Relaxed structures: amorphous Ti59La36Ta5 oxide

A learned potential made each cell by melting and quenching, and DFT then relaxed it at 0 K.

A cell of the glass, with its volume free (La12O63Ta2Ti20), relaxed in r2SCAN+rVV10:
97
Lattice="10.8517 0 0 0 10.8517 0 0 0 10.8517" pbc="T T T"
O 1.03 0.261 0.146
O 8.508 0.78 0.054
O 5.37 5.165 0.061
O 10.158 6.814 0.331
Ti 0.591 9.387 0.273
O 5.627 10.685 0.681
O 5.293 7.911 0.833
La 10.449 1.959 0.992
Ti 6.996 1.152 1.068
O 2.614 5.119 1.308
La 7.093 4.38 1.362
Ti 6.54 9.102 1.364
La 3.312 0.528 1.534
O 0.119 4.212 1.694
La 3.108 7.296 1.769
O 10.323 9.074 1.773
O 5.584 2.321 1.955
O 1.873 2.236 2.063
O 8.197 2.237 2.129
Ti 9.633 7.28 2.138
O 7.727 7.812 2.173
O 1.943 9.38 2.194
O 8.878 5.539 2.411
Ti 2.112 3.919 2.588
O 7.537 10.688 2.585
O 4.764 6.164 2.921
O 0.436 6.702 2.989
O 10.282 0.612 3.056
O 5.737 9.022 3.301
Ti 0.581 9.971 3.343
Ti 10.151 4.601 3.449
O 3.819 3.705 3.526
Ti 8.53 1.088 3.604
O 4.463 0.733 3.74
Ti 5.211 2.445 3.725
O 6.571 4.092 3.698
Ti 7.44 8.017 4.025
O 9.388 3.082 4.068
O 1.098 4.141 4.1
O 9.243 7.768 4.078
O 1.788 0.193 4.151
Ta 5.241 5.287 4.424
O 6.759 1.392 4.546
Ti 5.862 10.488 4.493
Ti 0.277 7.161 4.795
O 0.268 9.082 4.937
O 9.914 5.607 4.994
O 6.467 6.717 4.993
O 2.189 7.404 4.998
La 0.541 1.997 5.153
O 7.416 9.413 5.248
O 9.129 0.97 5.467
O 5.296 3.402 5.637
O 3.823 5.429 5.706
La 2.522 9.757 6.028
O 4.995 10.144 6.018
La 7.739 2.975 6.11
O 2.475 2.398 6.526
O 0.629 6.357 6.573
Ti 2.528 6.529 6.714
O 10.258 3.474 6.812
Ti 3.727 3.655 6.782
O 8.178 5.401 6.814
O 0.74 0.232 6.946
Ti 10.063 5.202 6.939
La 6.225 8.161 7.049
O 3.938 7.746 7.124
La 9.456 10.367 7.34
O 2.703 4.954 7.813
O 1.76 8.066 7.851
O 7.509 0.896 8.078
O 4.5 2.961 8.241
O 8.377 8.196 8.158
O 6.047 6.132 8.347
O 3.129 10.371 8.447
O 7.586 3.536 8.462
Ti 7.73 5.316 8.607
La 1.507 1.51 8.716
O 9.724 5.588 8.842
O 10.01 1.478 8.966
Ta 3.253 8.478 8.965
La 5.155 0.768 9.071
O 5.218 8.764 9.133
Ti 8.283 1.946 9.387
O 10.326 9.161 9.707
O 3.699 6.722 9.847
Ti 8.868 7.921 9.88
O 0.882 3.804 10.022
La 3.402 4.227 10.047
Ti 5.596 6.781 10.114
O 7.613 6.358 10.287
O 3.414 1.698 10.363
O 6.576 2.218 10.445
Ti 10.419 4.87 10.598
O 2.255 8.666 10.636
O 9.055 3.681 10.697
O 7.715 8.972 10.768

A cell of the glass, with its volume free (La13O64TaTi21), relaxed in r2SCAN+rVV10:
99
Lattice="10.8231 0 0 0 10.8231 0 0 0 10.8231" pbc="T T T"
Ti 1.181 2.78 0.122
Ti 9.244 3.442 0.069
O 4.326 10.611 0.059
O 5.287 5.049 0.19
O 8.675 9.593 0.18
O 5.817 8.101 0.41
La 6.744 0.534 0.515
O 0.051 1.15 0.633
Ti 10.32 8.616 0.669
O 2.673 5.483 0.788
O 7.741 6.786 0.92
O 8.474 2.174 1.248
O 10.709 3.755 1.15
O 1.201 8.151 1.28
Ti 6.057 6.31 1.441
La 2.289 10.658 1.479
O 2.196 2.657 1.608
Ti 2.642 7.036 1.613
Ti 9.76 0.839 2.075
La 4.28 3.469 2.1
O 9.759 7.426 2.059
O 10.668 9.974 2.076
O 5.966 1.849 2.164
O 6.861 4.975 2.396
O 8.171 10.751 2.523
O 3.392 8.764 2.631
O 4.381 6.429 2.672
Ti 8.394 6.495 2.847
O 3.552 1 3.053
O 1.717 6.34 3.122
O 6.705 7.48 3.098
La 0.72 3.903 3.441
Ti 5.039 8.42 3.417
O 5.862 10.083 3.384
O 10.099 1.77 3.568
La 7.624 3.039 3.614
O 9.284 4.952 3.579
La 0.423 8.281 3.791
Ti 5.042 0.963 3.965
O 2.991 4.277 4.098
Ti 7.68 10.234 4.208
O 5.315 2.823 4.287
Ti 3.384 6.042 4.308
O 8.997 7.262 4.543
O 1.371 10.391 4.608
O 7.199 0.924 4.92
O 9.494 10.016 4.955
O 4.666 8.273 5.122
O 2.297 7.278 5.35
O 1.067 2.345 5.411
O 7.447 4.814 5.427
Ti 0.237 0.721 5.481
O 4.677 5.624 5.482
Ti 9.02 5.553 5.614
O 4.545 0.49 5.692
O 0.127 5.193 5.698
O 7.235 9.126 5.874
Ti 9.055 8.612 6.234
La 4.32 3.411 6.25
O 0.061 8.063 6.353
La 2.844 9.623 6.374
Ti 1.279 6.445 6.636
La 6.077 6.845 6.778
O 9.503 1.796 6.93
O 8.547 6.868 6.925
O 0.847 0.152 7.113
O 2.389 5.086 7.117
O 6.557 2.506 7.204
La 6.403 0.098 7.276
La 0.684 3.392 7.494
O 9.038 4.426 7.576
O 3.118 2.113 7.799
Ti 8.187 2.651 7.93
O 9.331 9.288 7.906
O 1.88 7.782 8.015
O 5.078 4.797 8.223
O 0.051 6.2 8.295
O 4.569 7.788 8.299
O 4.149 10.417 8.375
Ti 0.065 8.129 8.481
Ti 8.994 5.879 8.843
O 7.899 1.054 8.981
La 10.199 0.375 9.101
O 7.286 6.696 9.082
Ti 3.586 1.226 9.243
La 3.071 5.896 9.34
O 6.546 9.444 9.348
O 10.2 2.748 9.507
O 1.842 3.814 9.627
Ti 5.784 3.933 9.629
O 7.53 3.523 9.678
Ta 4.64 8.956 9.829
O 9.554 7.558 9.882
O 0.509 9.267 9.89
O 2.008 1.116 10.079
O 4.926 2.348 10.063
Ti 7.612 8.111 10.293
O 9.224 5.179 10.45
O 3.317 7.918 10.699

A cell of the glass, with its volume free (La12O63Ta2Ti20), relaxed in r2SCAN+rVV10:
97
Lattice="10.9017 0 0 0 10.9017 0 0 0 10.9017" pbc="T T T"
O 9.313 8.434 0.001
O 7.117 10.346 0.009
O 1.804 0.45 0.097
O 7.152 2.419 0.507
O 3.852 5.344 0.576
O 6.245 7.415 0.789
O 9.569 3.765 0.938
O 4.826 0.562 1.116
O 10.862 6.82 1.245
Ti 3.006 1.091 1.272
La 0.899 4.522 1.331
Ti 7.305 6.066 1.295
O 9.31 1.01 1.489
O 3.643 7.877 1.483
Ti 8.524 2.555 1.756
O 10.697 9.677 1.852
Ti 9.521 8.282 1.95
O 6.075 4.979 2.125
La 5.683 9.383 2.111
O 2.105 2.421 2.156
Ta 4.343 6.172 2.361
O 8.047 9.143 2.523
La 1.711 8.504 2.63
O 8.472 6.556 2.671
O 2.619 0.026 2.825
O 2.385 6.021 2.898
O 6.538 0.405 3.393
O 10.568 4.918 3.508
O 5.33 7.324 3.517
O 8.273 2.728 3.588
O 10.491 7.893 3.638
La 8.85 0.038 3.805
Ti 1.709 1.467 3.794
O 4.221 4.809 3.798
O 10.896 1.267 3.857
Ti 9.66 6.287 4.095
O 1.548 3.274 4.375
La 6.293 4.108 4.558
Ti 2.492 4.799 4.579
O 4.794 9.868 4.692
O 4.712 2.238 4.754
Ti 5.68 0.706 4.94
O 2.36 8.493 5.026
La 10.072 3.225 5.224
O 8.508 5.259 5.308
O 1.98 0.431 5.519
O 1.36 5.835 5.56
O 8.247 9.446 5.58
Ti 3.289 9.981 5.748
O 7.106 1.154 5.966
O 10.131 7.066 6.015
La 5.956 7.998 5.985
O 5.625 5.766 6.122
O 3.207 4.112 6.169
Ti 1.15 7.644 6.234
O 9.627 0.789 6.33
O 0.27 9.339 6.571
O 4.356 0.601 6.667
Ti 4.093 2.563 6.704
Ti 0.519 0.635 6.842
O 0.72 2.393 6.773
Ti 9.345 8.733 6.777
O 5.582 3.355 7.109
Ti 8.939 5.865 7.131
O 7.892 7.541 7.208
O 3.843 9.108 7.23
Ti 8.082 0.373 7.431
O 9.956 4.395 7.515
O 6.533 9.948 7.725
O 1.831 7.15 7.767
La 1.477 4.595 7.873
Ti 5.599 5.254 7.898
O 7.485 5.112 7.97
O 2.978 2.509 8.243
O 9.059 9.799 8.31
Ti 4.914 10.434 8.332
O 5.485 7.014 8.437
O 0.874 0.448 8.618
O 9.856 6.892 8.616
O 8.3 1.441 8.801
O 3.737 5.098 8.777
O 5.327 1.108 9.204
Ti 1.913 1.797 9.571
La 8.417 3.707 9.593
La 7.286 8.211 9.55
O 5.929 4.172 9.747
La 3.378 7.47 9.707
O 4.712 9.369 9.772
O 0.715 3.019 9.87
O 1.176 5.74 10.115
Ti 4.245 4.077 10.216
Ta 10.831 7.199 10.227
O 1.106 8.604 10.162
La 10.248 10.652 10.564
O 8.172 5.849 10.663
Ti 6.177 0.932 10.803
O 3.354 2.523 10.81

A cell of the glass, with its volume free (La12O63Ta2Ti20), relaxed in r2SCAN+rVV10:
97
Lattice="10.7662 0 0 0 10.7662 0 0 0 10.7662" pbc="T T T"
O 7.858 1.658 0.217
Ti 8.849 3.401 0.426
O 3.702 7.496 0.43
O 10.437 2.548 0.508
O 1.527 4.659 0.769
Ti 0.242 6.05 0.834
O 2.435 9.6 0.803
O 7.131 4.403 0.897
O 6.084 10.255 0.982
La 0.269 10.717 0.978
O 7.771 7.043 1.285
O 8.76 10.032 1.282
O 4.132 4.676 1.364
O 10.518 7.98 1.443
Ti 5.572 3.596 1.548
O 2.163 1.346 1.863
Ti 8.754 8.318 2.005
O 4.981 1.798 2.122
Ta 3.403 8.422 2.205
O 8.931 3.448 2.464
O 10.471 5.537 2.532
La 0.819 3.384 2.625
O 2.442 6.765 2.592
O 4.216 10.256 2.73
Ti 6.079 0.059 2.758
O 4.95 7.577 2.938
O 7.523 1.143 2.966
O 10.211 1.109 3.142
Ti 3.363 1.398 3.215
O 5.941 4.141 3.238
La 7.887 5.501 3.156
O 7.055 9.167 3.172
O 2.101 9.069 3.495
O 3.002 3.112 3.612
Ti 8.884 2.11 3.709
O 9.07 7.782 3.71
La 3.966 5.329 3.835
La 0.566 7.248 3.946
Ti 5.921 8.348 4.482
O 6.008 10.694 4.75
O 2.762 0.649 4.85
O 1.526 5.162 4.751
O 0.156 9.755 4.824
O 6.177 6.477 4.873
O 10.274 3.183 4.968
La 8.655 10.075 4.987
Ti 1.831 9.82 5.248
O 4.241 8.625 5.291
O 7.931 1.754 5.444
O 8.65 5.572 5.567
O 7.33 8.389 5.779
O 4.7 2.241 5.949
Ti 0.879 3.977 5.911
O 1.843 7.984 6.088
Ti 6.102 1.097 6.188
O 3.864 5.738 6.301
Ti 7.427 6.554 6.396
O 2.151 2.922 6.649
Ta 3.719 7.506 6.763
Ti 3.17 1.305 6.851
La 8.631 3.467 6.976
O 4.741 0.022 7.115
O 1.785 10.723 7.076
O 10.016 9.433 7.225
O 7.299 10.419 7.272
O 0.097 4.741 7.403
O 6.778 5.277 7.535
O 6.565 2.406 7.691
O 5.372 7.97 7.677
O 10.356 1.711 7.808
La 4.569 4.063 7.92
La 0.344 7.227 8.007
O 8.561 7.328 8.014
Ti 8.433 9.305 8.17
Ti 0.25 0.117 8.317
O 2.788 7.474 8.395
Ti 5.518 9.703 8.416
O 3.418 1.877 8.558
O 2.718 4.643 9.195
La 0.97 3.195 9.291
O 8.241 3.538 9.373
O 0.847 9.115 9.364
O 3.981 9.617 9.396
O 9.211 10.444 9.441
O 6.114 0.505 9.474
Ti 6.773 2.257 9.524
O 7.079 8.941 9.575
O 1.206 0.866 9.752
O 4.934 5.646 9.763
La 7.129 6.272 9.86
Ti 2.47 8.497 10.008
O 5.309 2.907 10.313
O 1.446 6.822 10.304
La 3.89 0.812 10.729
O 9.697 5.196 10.657
Ti 3.293 5.624 10.651
Ti 7.557 10.508 10.721

A cell of the glass, with its volume free (La12O63Ta2Ti20), relaxed in r2SCAN+rVV10:
97
Lattice="10.9565 0 0 0 10.9565 0 0 0 10.9565" pbc="T T T"
O 2.545 9.758 0.293
Ti 0.932 4.868 0.357
O 7.852 10.165 0.382
O 4.313 2.913 0.54
O 7.363 4.666 0.508
La 4.764 5.359 0.93
La 5.532 9.361 0.933
O 5.583 0.84 0.999
O 0.823 6.896 1.08
O 3.53 7.587 1.178
O 10.364 4.217 1.315
O 10.224 9.314 1.41
O 9.158 6.798 1.458
Ti 8.694 5.123 1.805
La 1.049 0.069 1.874
O 1.931 4.385 1.906
Ti 8.532 9.871 2.026
Ta 4.68 1.886 2.329
O 7.202 8.748 2.494
O 3.094 1.038 2.732
O 8.342 0.558 2.886
O 4.946 3.661 2.867
Ti 0.527 3.757 2.998
Ti 3.341 7.845 3.003
O 4.636 6.424 3.13
O 4.568 9.155 3.147
O 0.303 2.016 3.234
O 7.569 5.347 3.212
O 1.844 9.028 3.163
La 10.903 7.535 3.272
O 10.029 4.993 3.59
O 5.703 0.939 3.653
O 9.452 9.199 4.096
Ti 7.465 1.204 4.33
O 2.23 6.68 4.329
La 6.537 7.447 4.34
O 7.679 2.921 4.506
La 3.683 4.665 4.474
O 1.389 4 4.61
Ti 8.62 4.638 4.777
La 3.73 10.601 4.873
O 3.727 1.944 5.397
O 8.994 0.671 5.543
O 5.756 5.631 5.546
O 4.574 8.237 5.639
O 8.385 6.129 5.706
Ti 9.078 9.827 5.713
O 1.338 10.802 5.691
O 10.899 7.34 5.768
La 0.652 2.201 5.859
O 7.291 9.406 5.876
Ti 1.548 6.791 6.072
O 6.307 0.952 6.222
O 9.651 3.779 6.164
Ti 4.967 2.339 6.672
O 4.14 4.077 6.716
O 2.218 8.361 6.877
Ti 1.007 9.755 7.078
O 6.493 3.518 7.164
Ti 5.655 5.207 7.225
O 10.141 9.533 7.239
O 1.238 5.494 7.282
O 4.364 10.236 7.292
Ti 6.326 10.25 7.302
Ti 4.191 8.214 7.391
La 8.308 2.089 7.528
La 9.746 5.664 7.694
O 4.21 6.41 7.701
O 1.758 2.465 7.814
O 6.053 8.486 8.13
O 4.49 1.999 8.34
O 7.644 10.809 8.334
O 10.385 1.372 8.367
O 7.148 5.905 8.421
O 1.516 10.664 8.548
La 2.879 4.358 8.663
O 8.709 3.947 8.914
Ti 0.983 1.719 9.35
Ti 7.036 7.473 9.333
O 3.287 8.421 9.287
O 5.256 4.551 9.521
O 8.811 7.873 9.642
Ti 3.089 10.365 9.632
Ti 7.086 4.129 9.729
La 9.641 10.318 9.746
O 6.754 2.278 9.793
O 4.953 10.672 9.834
O 10.584 5.775 10.046
O 0.554 8.382 9.962
O 2.896 1.219 10.124
Ta 4.97 1.651 10.197
O 1.148 3.437 10.192
O 2.509 5.864 10.463
Ti 2.232 7.782 10.703
O 0.211 0.753 10.818
O 6.091 7.268 10.805
Ti 10.281 7.314 10.885

A cell of the glass, with its volume free (La13O64TaTi21), relaxed in r2SCAN+rVV10:
99
Lattice="10.9179 0 0 0 10.9179 0 0 0 10.9179" pbc="T T T"
O 9.733 10.584 0.011
Ti 5.338 1.825 0.273
O 4.5 5.396 0.525
Ti 1.013 8.162 0.493
O 3.667 2.862 0.576
O 4.492 0.41 0.991
O 0.596 3.212 1.132
O 8.786 4.129 1.184
Ti 3.513 6.734 1.258
O 6.798 6.774 1.282
O 6.131 3.06 1.438
O 8.996 1.683 1.487
O 0.007 6.039 1.527
O 7.968 9.903 1.648
La 9.011 7.394 1.695
Ti 9.506 10.822 1.89
La 2.279 1.383 1.951
Ti 4.169 4.076 1.982
O 10.862 9.428 2.112
Ti 10.203 3.089 2.265
O 2.72 5.279 2.266
O 1.998 7.789 2.285
Ti 7.346 4.152 2.479
La 5.64 9.787 2.506
O 4.716 7.513 2.614
O 0.044 1.415 2.962
O 5.573 4.806 3.117
Ti 0.85 5.92 3.162
O 3.584 2.906 3.252
O 2.488 10.377 3.345
O 6.218 0.862 3.404
O 7.944 5.657 3.393
Ti 6.213 6.721 3.41
O 8.161 3.007 3.607
O 10.713 4.346 3.58
O 7.304 8.192 3.616
Ti 1.345 8.973 3.597
O 8.943 0.03 3.833
O 10.71 7.355 3.763
Ti 10.62 0.911 4.725
Ta 7.482 1.274 4.658
O 1.911 5.808 4.735
O 5.003 9.633 4.976
O 0.166 10.083 5.005
La 9.1 8.773 5.138
O 5.746 6.387 5.187
O 2.047 8.567 5.293
La 4.648 4.079 5.372
O 1.201 1.706 5.47
O 9.331 1.822 5.625
La 9.118 4.331 5.591
La 3.147 0.037 5.689
O 6.469 2.509 5.701
O 7.286 10.822 5.99
O 3.551 2.267 6.316
Ti 1.329 5.819 6.411
O 10.763 7.026 6.467
Ti 5.877 9.463 6.51
O 0.356 4.238 6.613
Ti 1.868 2.953 6.724
O 7.41 8.308 6.723
O 2.832 4.66 6.932
Ti 6.257 6.666 6.941
O 8.037 5.919 6.982
Ti 1.222 8.599 6.988
O 4.983 7.957 7.438
O 8.167 3.395 7.526
O 5.607 4.972 7.489
O 5.046 10.708 7.54
O 10.548 9.336 7.639
O 2.197 10.021 7.683
O 2.005 7.099 7.794
La 6.804 1.513 8
O 1.601 2.047 8.241
La 9.138 7.608 8.473
Ti 7.582 4.711 8.583
O 8.195 10.524 8.733
La 3.795 5.948 8.982
La 0.087 0.267 9.103
O 6.55 6.561 9.147
O 4.559 1.708 9.412
O 9.099 5.351 9.373
O 2.343 4.188 9.617
La 3.858 9.975 9.587
Ti 2.831 2.445 9.722
O 9.59 2.35 9.782
O 6.895 3.457 9.797
La 0.255 4.974 10.422
O 10.552 7.57 10.44
Ti 7.872 10.169 10.445
O 1.947 1.113 10.539
O 8.107 8.258 10.476
O 1.705 9.482 10.496
O 7.04 1.076 10.642
Ti 6.298 7.584 10.64
O 4.358 7.8 10.632
O 6.051 9.53 10.623
O 2.105 6.719 10.844
Ti 8.29 2.625 10.869
